Relaxed structures from a DFT study of these cases:
- phenol adsorbed on bare Mo(110)
- the reaction phenol → OPh* + H* (by O-H scission) on bare Mo(110)
- the reaction phenol → C6H5O* + H* (by C-H scission) on bare Mo(110)

They can include metastable forms and reference structures, such as a clean host or a free molecule. Learned potentials proposed many of the starting structures, and made any amorphous part.

A slab (C6H6Mo64O), relaxed in r2SCAN+rVV10 with the first 32 atoms held:
77
Lattice="10.8912 0 0 -3.6304 10.2683 0 0 0 27.5" pbc="T T F"
Mo 0.908 1.284 6
Mo 3.63 1.284 6
Mo 6.353 1.284 6
Mo 9.076 1.284 6
Mo 0 3.851 6
Mo 2.723 3.851 6
Mo 5.446 3.851 6
Mo 8.168 3.851 6
Mo -0.908 6.418 6
Mo 1.815 6.418 6
Mo 4.538 6.418 6
Mo 7.261 6.418 6
Mo -1.815 8.985 6
Mo 0.908 8.985 6
Mo 3.63 8.985 6
Mo 6.353 8.985 6
Mo 0 0 8.223
Mo 2.723 0 8.223
Mo 5.446 0 8.223
Mo 8.168 0 8.223
Mo -0.908 2.567 8.223
Mo 1.815 2.567 8.223
Mo 4.538 2.567 8.223
Mo 7.261 2.567 8.223
Mo -1.815 5.134 8.223
Mo 0.908 5.134 8.223
Mo 3.63 5.134 8.223
Mo 6.353 5.134 8.223
Mo -2.723 7.701 8.223
Mo 0 7.701 8.223
Mo 2.723 7.701 8.223
Mo 5.446 7.701 8.223
Mo 0.91 1.266 10.445
Mo 9.077 1.283 10.445
Mo 8.174 3.849 10.444
Mo 2.737 3.856 10.432
Mo 5.445 3.867 10.441
Mo -0.907 6.419 10.444
Mo 4.547 6.428 10.442
Mo 3.632 8.979 10.449
Mo 3.611 1.279 10.454
Mo 6.344 1.293 10.452
Mo 0.008 3.846 10.454
Mo 1.827 6.412 10.464
Mo 7.267 6.414 10.469
Mo -1.81 8.978 10.464
Mo 0.899 8.987 10.454
Mo 6.354 8.984 10.467
Mo 7.294 2.55 12.573
Mo 1.815 2.586 12.633
Mo 9.962 2.559 12.576
Mo -1.8 5.126 12.59
Mo 6.371 5.125 12.578
Mo 0.847 5.156 12.605
Mo -2.717 7.69 12.595
Mo 0.006 7.691 12.589
Mo 2.722 7.705 12.589
Mo 5.436 7.7 12.583
Mo 1.853 10.239 12.56
Mo 4.54 10.258 12.599
Mo 7.25 10.263 12.565
Mo 2.748 0.004 12.663
Mo 4.586 2.547 12.697
Mo 3.644 5.102 12.682
C 1.982 4.178 14.592
C 3.017 1.965 14.751
C 1.825 2.743 14.824
C 4.341 2.534 14.883
C 4.431 3.985 14.865
H 1.101 4.78 14.878
C 3.27 4.81 14.859
O 2.842 0.59 14.979
H 3.699 0.185 15.188
H 5.362 4.412 15.23
H 0.948 2.335 15.309
H 3.302 5.784 15.333
H 5.1 1.974 15.42

A slab (C6H6Mo64O), relaxed in r2SCAN+rVV10 with the first 32 atoms held:
77
Lattice="10.8912 0 0 -3.6304 10.2683 0 0 0 27.5" pbc="T T F"
Mo 0.908 1.284 6
Mo 3.63 1.284 6
Mo 6.353 1.284 6
Mo 9.076 1.284 6
Mo 0 3.851 6
Mo 2.723 3.851 6
Mo 5.446 3.851 6
Mo 8.168 3.851 6
Mo -0.908 6.418 6
Mo 1.815 6.418 6
Mo 4.538 6.418 6
Mo 7.261 6.418 6
Mo -1.815 8.985 6
Mo 0.908 8.985 6
Mo 3.63 8.985 6
Mo 6.353 8.985 6
Mo 0 0 8.223
Mo 2.723 0 8.223
Mo 5.446 0 8.223
Mo 8.168 0 8.223
Mo -0.908 2.567 8.223
Mo 1.815 2.567 8.223
Mo 4.538 2.567 8.223
Mo 7.261 2.567 8.223
Mo -1.815 5.134 8.223
Mo 0.908 5.134 8.223
Mo 3.63 5.134 8.223
Mo 6.353 5.134 8.223
Mo -2.723 7.701 8.223
Mo 0 7.701 8.223
Mo 2.723 7.701 8.223
Mo 5.446 7.701 8.223
Mo 9.078 1.277 10.445
Mo 5.44 3.838 10.44
Mo 8.153 3.844 10.443
Mo -0.907 6.434 10.444
Mo 1.821 6.419 10.445
Mo 7.267 6.413 10.435
Mo -1.806 8.993 10.439
Mo 3.629 8.986 10.445
Mo 0.908 1.282 10.452
Mo 3.632 1.283 10.465
Mo 6.359 1.28 10.465
Mo -0.014 3.859 10.461
Mo 2.723 3.851 10.451
Mo 4.547 6.411 10.461
Mo 0.913 8.981 10.465
Mo 6.363 8.978 10.461
Mo 0.002 0.008 12.584
Mo 2.721 0.005 12.578
Mo -0.881 2.54 12.579
Mo 1.82 2.563 12.603
Mo 4.532 2.567 12.577
Mo 7.28 2.56 12.583
Mo 0.942 5.119 12.578
Mo 3.62 5.128 12.583
Mo 0.013 7.686 12.582
Mo 2.732 7.697 12.59
Mo 5.391 7.739 12.601
Mo 1.824 10.262 12.596
Mo 4.546 10.262 12.589
Mo -1.78 5.108 12.708
Mo 6.365 5.135 12.666
Mo -2.719 7.687 12.669
C 6.603 6.869 14.601
C 7.618 4.627 14.793
C 6.442 5.444 14.842
C -1.837 6.657 14.808
C 7.893 7.494 14.844
C 8.961 5.201 14.87
H 5.726 7.489 14.864
H -0.359 4.091 15.105
H 7.547 3.603 15.157
H -0.897 7.064 15.177
H 5.545 5.067 15.318
H -2.944 8.467 15.318
O -1.003 4.541 15.676

A slab (C6H6Mo64O), relaxed in r2SCAN+rVV10 with the first 32 atoms held:
77
Lattice="10.8912 0 0 -3.6304 10.2683 0 0 0 27.5" pbc="T T F"
Mo 0.908 1.284 6
Mo 3.63 1.284 6
Mo 6.353 1.284 6
Mo 9.076 1.284 6
Mo 0 3.851 6
Mo 2.723 3.851 6
Mo 5.446 3.851 6
Mo 8.168 3.851 6
Mo -0.908 6.418 6
Mo 1.815 6.418 6
Mo 4.538 6.418 6
Mo 7.261 6.418 6
Mo -1.815 8.985 6
Mo 0.908 8.985 6
Mo 3.63 8.985 6
Mo 6.353 8.985 6
Mo 0 0 8.223
Mo 2.723 0 8.223
Mo 5.446 0 8.223
Mo 8.168 0 8.223
Mo -0.908 2.567 8.223
Mo 1.815 2.567 8.223
Mo 4.538 2.567 8.223
Mo 7.261 2.567 8.223
Mo -1.815 5.134 8.223
Mo 0.908 5.134 8.223
Mo 3.63 5.134 8.223
Mo 6.353 5.134 8.223
Mo -2.723 7.701 8.223
Mo 0 7.701 8.223
Mo 2.723 7.701 8.223
Mo 5.446 7.701 8.223
Mo 0.907 1.283 10.445
Mo 9.08 1.279 10.444
Mo 5.441 3.84 10.441
Mo 8.152 3.845 10.441
Mo 2.727 3.85 10.449
Mo 7.26 6.402 10.431
Mo -1.796 8.987 10.445
Mo 3.627 8.983 10.446
Mo 3.634 1.285 10.464
Mo 6.358 1.279 10.468
Mo -0.011 3.86 10.458
Mo -0.91 6.435 10.453
Mo 1.809 6.423 10.456
Mo 4.548 6.407 10.462
Mo 0.916 8.982 10.463
Mo 6.359 8.979 10.453
Mo 0 0.022 12.582
Mo 2.728 0.014 12.557
Mo -0.885 2.538 12.575
Mo 1.826 2.562 12.599
Mo 4.535 2.574 12.584
Mo 7.273 2.551 12.576
Mo 0.946 5.104 12.571
Mo 3.628 5.132 12.582
Mo 2.737 7.701 12.586
Mo 5.401 7.748 12.602
Mo 8.146 7.706 12.625
Mo 1.822 10.265 12.601
Mo 4.55 10.257 12.591
Mo -1.785 5.093 12.694
Mo 6.392 5.134 12.689
Mo 0.007 7.663 12.665
C 6.687 6.995 14.587
C -1.766 6.815 14.736
C 7.975 7.652 14.818
C 7.74 4.779 14.874
C -1.828 5.374 14.876
C 6.554 5.569 14.863
H 5.812 7.607 14.872
O -0.492 7.373 14.961
H 7.672 3.758 15.24
H -0.594 8.3 15.23
H 5.657 5.195 15.344
H -2.868 8.616 15.311
H -1.02 4.881 15.402

A slab (C6H6Mo64O), relaxed in r2SCAN+rVV10 with the first 32 atoms held:
77
Lattice="10.8912 0 0 -3.6304 10.2683 0 0 0 27.5" pbc="T T F"
Mo 0.908 1.284 6
Mo 3.63 1.284 6
Mo 6.353 1.284 6
Mo 9.076 1.284 6
Mo 0 3.851 6
Mo 2.723 3.851 6
Mo 5.446 3.851 6
Mo 8.168 3.851 6
Mo -0.908 6.418 6
Mo 1.815 6.418 6
Mo 4.538 6.418 6
Mo 7.261 6.418 6
Mo -1.815 8.985 6
Mo 0.908 8.985 6
Mo 3.63 8.985 6
Mo 6.353 8.985 6
Mo 0 0 8.223
Mo 2.723 0 8.223
Mo 5.446 0 8.223
Mo 8.168 0 8.223
Mo -0.908 2.567 8.223
Mo 1.815 2.567 8.223
Mo 4.538 2.567 8.223
Mo 7.261 2.567 8.223
Mo -1.815 5.134 8.223
Mo 0.908 5.134 8.223
Mo 3.63 5.134 8.223
Mo 6.353 5.134 8.223
Mo -2.723 7.701 8.223
Mo 0 7.701 8.223
Mo 2.723 7.701 8.223
Mo 5.446 7.701 8.223
Mo 3.642 1.292 10.44
Mo 9.079 1.279 10.448
Mo 0.003 3.848 10.445
Mo 2.723 3.85 10.448
Mo -0.924 6.413 10.444
Mo 7.258 6.404 10.438
Mo 0.906 9.002 10.445
Mo 3.633 8.983 10.446
Mo 0.918 1.274 10.458
Mo 6.359 1.28 10.462
Mo 5.447 3.849 10.465
Mo 8.172 3.849 10.462
Mo 1.804 6.426 10.46
Mo 4.542 6.419 10.45
Mo -1.816 8.983 10.452
Mo 6.365 8.976 10.459
Mo 10.838 0.034 12.634
Mo -0.902 2.583 12.571
Mo 1.819 2.587 12.581
Mo 4.538 2.576 12.575
Mo 7.271 2.562 12.6
Mo -1.797 5.128 12.588
Mo 0.939 5.104 12.579
Mo 3.636 5.124 12.603
Mo 6.348 5.132 12.579
Mo 2.761 7.675 12.573
Mo 5.437 7.687 12.575
Mo 1.831 10.248 12.594
Mo 4.523 10.267 12.577
Mo -2.709 7.698 12.661
Mo 0.032 7.672 12.713
Mo -0.894 10.267 12.659
C 0.039 9.258 14.743
C -1.44 7.252 14.793
C -2.396 9.506 14.768
C -0.106 7.815 14.879
C -2.612 8.09 14.862
C -1.112 10.124 14.872
O 0.094 0.004 14.971
H 0.34 0.95 15.006
H -1.554 6.226 15.139
H 0.992 9.674 15.073
H 2.615 0.816 15.365
H 0.672 7.252 15.378
H 7.383 7.741 15.36

A slab (C6H6Mo64O), relaxed in r2SCAN+rVV10 with the first 32 atoms held:
77
Lattice="10.8912 0 0 -3.6304 10.2683 0 0 0 27.5" pbc="T T F"
Mo 0.908 1.284 6
Mo 3.63 1.284 6
Mo 6.353 1.284 6
Mo 9.076 1.284 6
Mo 0 3.851 6
Mo 2.723 3.851 6
Mo 5.446 3.851 6
Mo 8.168 3.851 6
Mo -0.908 6.418 6
Mo 1.815 6.418 6
Mo 4.538 6.418 6
Mo 7.261 6.418 6
Mo -1.815 8.985 6
Mo 0.908 8.985 6
Mo 3.63 8.985 6
Mo 6.353 8.985 6
Mo 0 0 8.223
Mo 2.723 0 8.223
Mo 5.446 0 8.223
Mo 8.168 0 8.223
Mo -0.908 2.567 8.223
Mo 1.815 2.567 8.223
Mo 4.538 2.567 8.223
Mo 7.261 2.567 8.223
Mo -1.815 5.134 8.223
Mo 0.908 5.134 8.223
Mo 3.63 5.134 8.223
Mo 6.353 5.134 8.223
Mo -2.723 7.701 8.223
Mo 0 7.701 8.223
Mo 2.723 7.701 8.223
Mo 5.446 7.701 8.223
Mo 0.899 1.289 10.45
Mo 2.729 3.849 10.44
Mo 8.164 3.837 10.435
Mo -0.911 6.431 10.44
Mo 4.535 6.418 10.448
Mo -1.804 8.989 10.447
Mo 0.912 8.993 10.439
Mo 3.626 1.284 10.463
Mo 6.35 1.281 10.462
Mo 9.078 1.286 10.457
Mo -0.007 3.856 10.459
Mo 5.441 3.859 10.46
Mo 1.81 6.427 10.461
Mo 7.264 6.408 10.455
Mo 3.63 8.987 10.454
Mo 6.363 8.976 10.46
Mo 2.715 0.013 12.579
Mo 8.157 0.006 12.607
Mo 10.873 0.02 12.575
Mo 7.243 2.538 12.551
Mo 1.807 2.574 12.585
Mo 4.53 2.575 12.599
Mo 9.985 2.56 12.626
Mo 0.97 5.084 12.587
Mo 3.626 5.131 12.594
Mo 6.342 5.144 12.595
Mo -1.817 5.155 12.615
Mo 2.731 7.704 12.582
Mo 5.417 7.708 12.577
Mo 1.816 10.263 12.581
Mo -0.03 7.7 12.673
Mo 8.136 7.753 12.725
C -0.274 5.768 14.578
C -1.543 5.125 14.842
H 0.602 5.149 14.846
C 8.17 5.907 14.834
C -0.139 7.201 14.847
C 8.255 7.365 14.906
C -1.332 7.978 14.905
H 8.526 3.398 15.098
H 7.242 5.448 15.177
O 9.399 3.804 15.25
H 0.758 7.562 15.336
H -1.263 8.997 15.272
H 7.44 7.894 15.385

A slab (C6H6Mo64O), relaxed in r2SCAN+rVV10 with the first 32 atoms held:
77
Lattice="10.8912 0 0 -3.6304 10.2683 0 0 0 27.5" pbc="T T F"
Mo 0.908 1.284 6
Mo 3.63 1.284 6
Mo 6.353 1.284 6
Mo 9.076 1.284 6
Mo 0 3.851 6
Mo 2.723 3.851 6
Mo 5.446 3.851 6
Mo 8.168 3.851 6
Mo -0.908 6.418 6
Mo 1.815 6.418 6
Mo 4.538 6.418 6
Mo 7.261 6.418 6
Mo -1.815 8.985 6
Mo 0.908 8.985 6
Mo 3.63 8.985 6
Mo 6.353 8.985 6
Mo 0 0 8.223
Mo 2.723 0 8.223
Mo 5.446 0 8.223
Mo 8.168 0 8.223
Mo -0.908 2.567 8.223
Mo 1.815 2.567 8.223
Mo 4.538 2.567 8.223
Mo 7.261 2.567 8.223
Mo -1.815 5.134 8.223
Mo 0.908 5.134 8.223
Mo 3.63 5.134 8.223
Mo 6.353 5.134 8.223
Mo -2.723 7.701 8.223
Mo 0 7.701 8.223
Mo 2.723 7.701 8.223
Mo 5.446 7.701 8.223
Mo 0.917 1.272 10.44
Mo 3.625 1.287 10.442
Mo -0.018 3.833 10.428
Mo 8.144 3.851 10.446
Mo 0.926 8.998 10.425
Mo 3.656 8.995 10.444
Mo 6.354 1.293 10.46
Mo 9.075 1.279 10.464
Mo 2.705 3.869 10.466
Mo 5.428 3.866 10.459
Mo -0.899 6.397 10.46
Mo 1.816 6.431 10.47
Mo 4.54 6.416 10.46
Mo 7.26 6.421 10.454
Mo -1.796 8.965 10.466
Mo 6.361 8.974 10.46
Mo 9.974 2.511 12.535
Mo 2.739 0.023 12.589
Mo 5.444 0.048 12.552
Mo 1.808 2.532 12.587
Mo 4.515 2.577 12.592
Mo 7.251 2.579 12.588
Mo 6.356 5.143 12.592
Mo 9.045 5.127 12.595
Mo -2.715 7.72 12.622
Mo 2.755 7.736 12.563
Mo 5.465 7.706 12.591
Mo -3.606 10.256 12.594
Mo 4.543 10.262 12.585
Mo 0.858 5.034 12.682
Mo 3.659 5.113 12.684
Mo 0.029 7.769 12.717
C -0.607 5.353 14.615
C 1.524 7.222 14.596
C 1.785 5.785 14.731
C -0.902 6.8 14.744
H -1.401 4.671 14.944
C 0.734 4.877 14.93
C 0.188 7.699 14.92
H 2.347 7.87 14.933
O 3.118 5.432 14.985
H 3.152 4.487 15.216
H -1.87 7.082 15.159
H 0.889 3.903 15.378
H 0.058 8.654 15.409

A slab (C6H6Mo64O), relaxed in r2SCAN+rVV10 with the first 32 atoms held:
77
Lattice="10.8912 0 0 -3.6304 10.2683 0 0 0 27.5" pbc="T T F"
Mo 0.908 1.284 6
Mo 3.63 1.284 6
Mo 6.353 1.284 6
Mo 9.076 1.284 6
Mo 0 3.851 6
Mo 2.723 3.851 6
Mo 5.446 3.851 6
Mo 8.168 3.851 6
Mo -0.908 6.418 6
Mo 1.815 6.418 6
Mo 4.538 6.418 6
Mo 7.261 6.418 6
Mo -1.815 8.985 6
Mo 0.908 8.985 6
Mo 3.63 8.985 6
Mo 6.353 8.985 6
Mo 0 0 8.223
Mo 2.723 0 8.223
Mo 5.446 0 8.223
Mo 8.168 0 8.223
Mo -0.908 2.567 8.223
Mo 1.815 2.567 8.223
Mo 4.538 2.567 8.223
Mo 7.261 2.567 8.223
Mo -1.815 5.134 8.223
Mo 0.908 5.134 8.223
Mo 3.63 5.134 8.223
Mo 6.353 5.134 8.223
Mo -2.723 7.701 8.223
Mo 0 7.701 8.223
Mo 2.723 7.701 8.223
Mo 5.446 7.701 8.223
Mo 0.921 1.276 10.447
Mo 3.647 1.29 10.429
Mo 0 3.849 10.449
Mo 7.254 6.402 10.43
Mo 0.904 9.002 10.443
Mo 3.631 8.985 10.448
Mo 6.362 1.28 10.46
Mo 9.093 1.266 10.456
Mo 5.446 3.849 10.459
Mo 2.724 3.851 10.451
Mo 8.175 3.851 10.464
Mo -0.929 6.417 10.45
Mo 1.804 6.428 10.463
Mo 4.536 6.418 10.454
Mo -1.829 8.993 10.462
Mo 6.362 8.974 10.45
Mo 8.154 0.002 12.575
Mo -0.892 2.581 12.597
Mo 1.859 2.567 12.557
Mo 4.545 2.567 12.575
Mo 7.253 2.574 12.592
Mo 0.943 5.094 12.593
Mo 3.632 5.125 12.603
Mo 6.351 5.128 12.573
Mo 9.072 5.141 12.603
Mo -2.72 7.695 12.649
Mo 2.745 7.676 12.574
Mo 5.431 7.688 12.567
Mo 1.832 10.251 12.582
Mo 10.834 0.055 12.737
Mo 0.03 7.697 12.712
Mo -0.9 10.258 12.651
H -0.534 4.236 13.715
O 0.043 0.003 14.769
C -1.499 7.244 14.826
C -0.049 9.26 14.823
C -2.511 9.501 14.756
C -0.179 7.825 14.903
C -2.672 8.068 14.857
C -1.204 10.112 14.857
H 0.9 9.685 15.147
H -1.6 6.21 15.15
H 2.489 0.837 15.285
H 0.624 7.246 15.343
H 7.299 7.695 15.291

A slab (C6H6Mo64O), relaxed in r2SCAN+rVV10 with the first 32 atoms held:
77
Lattice="10.8912 0 0 -3.6304 10.2683 0 0 0 27.5" pbc="T T F"
Mo 0.908 1.284 6
Mo 3.63 1.284 6
Mo 6.353 1.284 6
Mo 9.076 1.284 6
Mo 0 3.851 6
Mo 2.723 3.851 6
Mo 5.446 3.851 6
Mo 8.168 3.851 6
Mo -0.908 6.418 6
Mo 1.815 6.418 6
Mo 4.538 6.418 6
Mo 7.261 6.418 6
Mo -1.815 8.985 6
Mo 0.908 8.985 6
Mo 3.63 8.985 6
Mo 6.353 8.985 6
Mo 0 0 8.223
Mo 2.723 0 8.223
Mo 5.446 0 8.223
Mo 8.168 0 8.223
Mo -0.908 2.567 8.223
Mo 1.815 2.567 8.223
Mo 4.538 2.567 8.223
Mo 7.261 2.567 8.223
Mo -1.815 5.134 8.223
Mo 0.908 5.134 8.223
Mo 3.63 5.134 8.223
Mo 6.353 5.134 8.223
Mo -2.723 7.701 8.223
Mo 0 7.701 8.223
Mo 2.723 7.701 8.223
Mo 5.446 7.701 8.223
Mo 0.909 1.258 10.433
Mo 3.625 1.273 10.449
Mo 9.076 1.278 10.44
Mo 8.173 3.849 10.449
Mo 2.726 3.87 10.433
Mo 5.447 3.865 10.444
Mo 4.552 6.43 10.436
Mo 3.631 8.983 10.449
Mo 6.344 1.29 10.457
Mo 0.008 3.85 10.464
Mo -0.909 6.418 10.455
Mo 1.831 6.412 10.465
Mo 7.262 6.416 10.458
Mo -1.809 8.982 10.465
Mo 0.902 8.986 10.458
Mo 6.351 8.982 10.463
Mo 1.862 2.56 12.549
Mo 9.984 2.537 12.595
Mo 7.284 2.561 12.57
Mo 6.374 5.127 12.573
Mo 9.061 5.146 12.605
Mo -2.712 7.694 12.601
Mo -0.002 7.689 12.598
Mo 2.717 7.692 12.579
Mo 5.433 7.698 12.575
Mo 1.841 10.24 12.575
Mo 4.549 10.259 12.593
Mo 7.242 10.262 12.552
Mo 2.754 0.01 12.678
Mo 4.608 2.543 12.707
Mo 3.632 5.077 12.657
Mo 0.834 5.193 12.754
H -0.62 4.217 13.74
C 1.987 4.293 14.312
C 1.729 2.884 14.699
C 2.864 2.025 14.766
C 3.252 4.843 14.809
C 4.203 2.538 14.915
O 2.724 0.651 15.02
C 4.36 3.966 14.966
H 1.787 0.457 15.188
H 0.788 2.594 15.159
H 3.299 5.842 15.228
H 4.939 1.899 15.391
H 5.292 4.349 15.374
